Relaxed structures: amorphous Co76B13W11

A learned potential made each cell by melting and quenching, and DFT then relaxed it at 0 K.

A cell of the glass, with its volume free (B13Co75W11), relaxed in r2SCAN:
99
Lattice="10.1968 0 0 0 10.1968 0 0 0 10.1968" pbc="T T T"
Co 8.917 6.828 0.012
W 1.147 6.399 0.075
Co 8.464 2.852 0.459
Co 2.476 4.388 0.484
W 1.598 0.4 0.578
Co 3.356 2.189 0.811
Co 10.101 8.726 0.817
Co 9.065 0.682 0.99
Co 6.768 5.588 1.008
Co 9.304 4.87 1.225
Co 4.073 10.076 1.225
Co 6.612 10.151 1.213
Co 5.027 7.932 1.431
W 0.797 2.807 1.516
Co 4.776 4.199 1.506
Co 2.165 8.197 1.475
Co 3.503 6.197 1.752
Co 7.341 7.811 1.85
B 7.472 1.569 2.053
Co 5.366 1.934 2.155
Co 7.238 3.662 2.402
Co 1.37 5.358 2.544
W 9.747 7.105 2.54
B 8.009 5.602 2.754
Co 2.938 3.491 2.86
W 0.567 10.063 2.875
Co 9.184 1.964 3.041
Co 5.84 5.787 3.05
Co 8.256 9.68 3.04
Co 3.047 0.988 3.059
Co 3.41 8.852 3.256
Co 9.607 4.284 3.433
Co 5.65 10.058 3.391
Co 5.441 7.857 3.869
Co 5.086 3.667 3.977
Co 1.622 7.335 3.951
Co 1.087 2.111 4.123
Co 3.493 5.626 4.053
Co 7.704 7.139 4.077
B 4.841 1.546 4.221
W 7.141 1.941 4.333
Co 1.548 4.357 4.741
Co 7.513 4.722 4.65
Co 9.763 8.409 4.723
Co 1.803 9.681 4.862
Co 3.123 2.362 5.116
Co 9.922 5.983 5.168
Co 7.478 9.357 5.239
W 9.574 0.61 5.308
Co 3.466 7.687 5.33
Co 3.916 0.101 5.473
B 5.912 0.381 5.472
Co 5.434 6.028 5.465
B 5.883 4.146 5.699
W 9.43 3.175 5.755
Co 5.376 2.294 6.135
Co 2.014 6.013 6.225
Co 5.491 8.381 6.164
B 7.275 3.302 6.278
Co 3.785 4.281 6.282
Co 8.195 7.307 6.269
Co 1.199 8.134 6.462
Co 7.497 1.119 6.782
Co 1.505 3.101 6.814
B 0.344 4.882 6.877
Co 8.431 5.107 7.018
W 1.616 0.529 7.085
Co 3.339 8.777 7.422
Co 5.248 0.245 7.536
Co 3.596 1.996 7.53
Co 4.026 6.378 7.529
W 9.404 9.233 7.484
Co 6.428 6.545 7.576
Co 5.878 4.316 7.687
Co 7.035 8.943 7.833
Co 9.764 1.611 7.863
Co 0.018 6.601 8.001
B 5.912 2.217 8.122
Co 7.899 3.051 8.204
B 2.129 7.067 8.17
B 5.121 7.972 8.201
Co 2.192 4.952 8.331
B 8.257 7.214 8.347
Co 1.274 8.749 8.938
Co 4.046 3.631 9.033
W 10.1 4.055 9.023
Co 3.255 0.214 9.057
Co 1.847 2.47 9.122
Co 7.41 0.936 9.161
Co 7.7 5.167 9.202
B 9.99 0.079 9.361
Co 5.437 9.357 9.623
Co 4.858 5.726 9.736
Co 6.549 7.393 9.748
Co 3.542 7.836 9.689
Co 5.169 1.442 9.844
B 10.176 1.82 9.831
Co 8.172 9.067 9.897
Co 6.282 3.42 10.04

A cell of the glass, with its volume free (B13Co77W11), relaxed in r2SCAN:
101
Lattice="10.2584 0 0 0 10.2584 0 0 0 10.2584" pbc="T T T"
Co 5.341 6.93 0.032
W 7.18 9.013 0.186
Co 9.675 9.845 0.224
Co 7.122 2.215 0.289
Co 9.186 7.197 0.401
Co 6.303 4.536 0.478
W 8.804 4.534 0.835
Co 1.035 5.983 0.804
B 1.348 0.253 0.892
Co 5.472 0.631 1.096
Co 4.63 2.896 1.053
Co 10.095 1.781 1.33
Co 3.236 7.284 1.333
Co 3.239 9.865 1.312
Co 2.251 2.106 1.516
Co 7.104 6.685 1.52
Co 0.982 8.483 1.453
Co 2.673 4.469 1.724
Co 7.705 0.493 2.083
Co 4.845 5.467 2.157
W 5.451 8.723 2.249
W 8.645 8.467 2.434
Co 0.509 3.968 2.486
Co 9.516 6.218 2.597
Co 6.254 2.514 2.689
Co 8.541 2.723 2.655
Co 7.123 4.837 2.811
Co 1.563 0.364 2.912
Co 4.026 0.986 2.991
Co 4.023 3.268 3.247
Co 1.575 6.85 3.205
B 6.102 0.489 3.315
B 0.714 8.763 3.422
Co 2.898 8.86 3.419
B 9.02 4.499 3.517
W 9.656 0.363 3.763
Co 6.487 7.086 3.812
Co 4.077 6.89 3.864
Co 1.8 2.487 3.988
Co 2.574 4.881 3.986
Co 7.341 9.31 4.361
Co 7.66 1.386 4.594
Co 0.295 5.461 4.619
Co 4.929 9.682 4.611
Co 9.791 2.934 4.664
W 5.369 4.791 4.702
Co 9.676 7.892 4.666
Co 5.321 1.874 4.847
Co 7.482 3.624 4.823
Co 8.201 5.973 4.814
Co 3.03 0.712 5.212
Co 1.222 9.411 5.372
Co 3.639 3.271 5.628
Co 3.326 8.256 5.627
Co 2.468 6.16 5.904
Co 5.72 7.97 5.901
Co 0.511 1.375 5.984
Co 1.384 3.975 5.993
B 4.526 6.376 5.998
Co 9 10.05 6.138
Co 7.96 7.833 6.298
B 2.234 2.189 6.463
W 6.549 0.281 6.573
W 8.991 4.451 6.58
B 10.123 8.488 6.647
Co 6.168 3.245 6.715
Co 0.012 6.567 6.798
Co 8.422 2.143 6.883
Co 6.545 5.839 6.964
Co 4.413 1.661 7.212
Co 4.301 4.757 7.248
Co 1.911 8.111 7.394
W 4.221 9.53 7.486
Co 2.214 0.59 7.581
B 8.404 6.281 7.682
B 9.904 1.259 7.849
Co 0.438 3.126 7.864
Co 4.315 7.03 7.925
Co 0.262 9.744 8.14
Co 2.772 3.139 8.181
W 1.8 5.551 8.227
Co 6.397 8.332 8.198
B 6.968 2.027 8.318
Co 8.85 8.161 8.424
Co 8.181 0.27 8.563
Co 7.508 4.008 8.626
B 5.716 5.145 8.746
Co 5.84 0.538 9.046
Co 5.183 3.051 9.011
Co 9.707 5.291 8.963
Co 0.69 7.535 9.296
Co 9.167 2.488 9.445
Co 7.406 6.33 9.4
B 2.903 7.309 9.435
Co 1.157 1.413 9.517
Co 3.597 1.102 9.645
Co 2.141 9.334 9.568
W 3.717 5.137 9.891
Co 4.505 8.943 9.877
B 2.989 3.01 10.148
Co 1.046 3.747 10.169

A cell of the glass, with its volume free (B13Co75W11), relaxed in r2SCAN:
99
Lattice="10.1977 0 0 0 10.1977 0 0 0 10.1977" pbc="T T T"
Co 4.397 8.728 0.031
B 9.018 3.804 0.127
Co 0.85 3.794 0.206
Co 3.29 4.051 0.155
W 7.951 9.92 0.289
B 6.217 5.779 0.505
Co 4.201 6.341 0.547
Co 6.555 7.831 0.683
Co 5.032 2.366 0.844
Co 3.147 0.222 0.881
Co 9.523 1.829 0.861
Co 9.589 5.749 0.987
B 0.676 7.425 0.976
B 5.11 4.492 1.075
B 6.922 1.518 1.198
W 0.402 9.768 1.33
W 7.319 3.947 1.531
B 7.661 6.349 1.461
Co 2.59 7.941 1.631
Co 8.845 8.016 1.724
Co 5.652 10.076 1.7
W 1.989 2.298 1.794
W 1.943 5.411 1.915
B 4.884 7.887 1.893
Co 5.879 5.988 2.429
W 9.998 3.785 2.489
Co 4.128 3.915 2.633
Co 8.006 0.477 2.717
Co 3.948 1.112 2.898
Co 6.175 2.138 2.986
Co 0.452 7.128 3.019
Co 0.051 1.294 3.213
Co 3.835 6.405 3.201
W 6.842 8.282 3.183
Co 8.222 5.696 3.275
Co 1.902 9.731 3.287
Co 4.124 8.908 3.412
B 2.37 7.704 3.645
Co 2.101 3.811 3.816
Co 9.451 9.146 3.823
Co 8.247 2.947 3.987
Co 6.236 4.265 4.063
Co 5.895 0.208 4.256
Co 2.367 1.511 4.6
Co 4.384 2.681 4.561
Co 10.126 5.023 4.609
Co 1.952 5.932 4.843
Co 6.232 6.577 4.883
Co 8.878 7.179 4.983
B 5.29 8.648 5.001
Co 0.242 2.601 5.08
Co 1.082 8.153 5.12
Co 8.46 0.674 5.154
Co 4.179 4.997 5.195
Co 0.709 0.14 5.265
Co 3.709 7.404 5.351
Co 6.547 2.056 5.477
W 7.918 4.866 5.749
Co 7.29 8.816 5.666
Co 3.173 9.667 5.93
Co 2.404 3.486 6.01
B 5.538 3.669 6.032
Co 4.184 1.657 6.524
Co 8.488 2.649 6.552
B 2.215 7.523 6.643
Co 5.732 0.013 6.836
Co 0.276 4.08 6.827
Co 5.484 7.752 6.794
W 0.173 6.609 6.918
Co 9.231 8.991 6.872
Co 9.998 1.068 7.036
Co 5.798 5.375 7.121
Co 2.611 5.615 7.107
Co 1.972 1.486 7.174
Co 7.821 6.852 7.28
Co 1.324 9.153 7.484
Co 4.104 3.849 7.593
Co 6.072 2.494 7.776
Co 7.791 0.708 7.861
Co 7.794 4.174 8.175
Co 3.395 7.638 8.25
B 5.043 8.93 8.349
Co 1.878 3.583 8.407
Co 3.411 10.124 8.361
Co 7.076 8.733 8.502
Co 9.699 2.607 8.725
B 3.904 5.579 8.732
Co 9.8 5.133 8.781
Co 5.614 6.867 8.902
Co 9.909 0.103 9.059
Co 3.824 2.079 9.073
W 9.556 7.819 9.325
Co 5.685 0.532 9.396
Co 5.663 4.351 9.371
Co 1.567 1.353 9.633
Co 7.78 6.014 9.555
W 1.751 6.159 9.562
Co 7.46 2.344 9.683
Co 1.823 8.821 9.705

A cell of the glass, with its volume free (B13Co77W11), relaxed in r2SCAN:
101
Lattice="10.2539 0 0 0 10.2539 0 0 0 10.2539" pbc="T T T"
Co 2.356 8.007 0.004
Co 0.401 6.704 0.256
B 0.716 4.496 0.57
Co 7.104 3.536 0.68
Co 9.515 2.791 0.762
Co 0.356 9.367 0.802
Co 1.514 1.324 0.863
Co 3.035 3.46 0.933
W 6.655 6.202 1.001
Co 3.423 10.231 1.008
Co 5.012 2.247 1.2
Co 4.585 8.184 1.297
Co 4.138 5.723 1.539
Co 6.665 9.199 1.522
Co 7.38 1.303 1.577
B 2.809 7.195 1.763
Co 1.786 5.458 2.013
W 8.621 7.825 2.014
Co 9.543 0.873 2.25
W 9.56 5.267 2.176
Co 1.099 3.057 2.386
Co 5.681 4.201 2.464
Co 1.003 7.772 2.485
Co 3.266 1.728 2.765
Co 7.982 3.445 2.801
Co 1.462 0.096 2.875
Co 5.07 10.251 2.911
Co 3.163 8.881 3.02
B 5.398 6.094 3.151
Co 3.189 4.003 3.312
Co 5.985 2.068 3.391
Co 7.396 5.96 3.426
Co 5.987 7.953 3.376
Co 7.521 9.945 3.586
Co 9.715 9.098 3.847
W 3.268 6.538 3.901
Co 9.905 3.076 4.179
B 4.812 4.777 4.238
Co 1.11 4.867 4.237
Co 9.755 6.71 4.193
B 8.787 4.827 4.285
B 7.947 7.862 4.255
Co 8.044 1.804 4.48
Co 0.111 0.857 4.611
Co 3.451 0.574 4.791
Co 6.739 4.075 4.879
Co 1.627 8.835 4.927
Co 1.906 2.595 5.02
Co 4.408 8.734 5.025
W 4.485 2.795 5.22
Co 5.981 0.649 5.316
W 5.51 6.352 5.628
Co 6.689 8.649 5.628
Co 3.146 4.796 5.727
B 1.72 0.679 5.764
Co 8.414 0.014 5.937
Co 0.97 6.364 5.94
Co 7.984 6.443 5.852
Co 9.02 4.257 6.103
Co 9.677 8.131 6.091
Co 3.032 7.288 6.3
Co 9.891 2.043 6.55
B 4.928 9.865 6.625
W 7.317 2.373 6.837
B 7.215 4.835 6.766
Co 2.928 9.655 6.938
B 1.351 8.25 7.043
Co 0.41 10.073 7.015
W 1.159 4.143 7.082
Co 5.389 4.078 7.131
Co 4.42 1.441 7.25
Co 5.073 8.069 7.448
Co 2.01 1.705 7.494
W 7.895 8.277 7.736
Co 3.882 5.785 7.805
Co 9.384 5.984 7.823
Co 6.481 0.077 7.871
B 8.553 0.427 7.886
Co 3.391 3.55 8.217
Co 6.485 6.245 8.201
Co 1.514 6.629 8.251
B 3.073 7.957 8.279
Co 9.387 3.418 8.423
Co 7.256 4.197 8.732
Co 10.252 8.406 8.718
Co 5.564 2.44 8.981
W 0.005 1.153 9.135
B 0.531 5.013 9.112
Co 4.224 9.532 9.064
Co 1.927 9.959 9.101
Co 7.774 1.833 9.356
Co 1.367 3.162 9.476
Co 3.376 1.629 9.596
Co 4.473 6.893 9.646
Co 6.261 8.335 9.632
Co 8.408 7.175 9.797
Co 5.035 4.503 9.89
Co 2.578 5.349 9.892
Co 8.905 4.984 10.12
W 8.33 9.782 10.072
Co 5.724 0.466 10.241
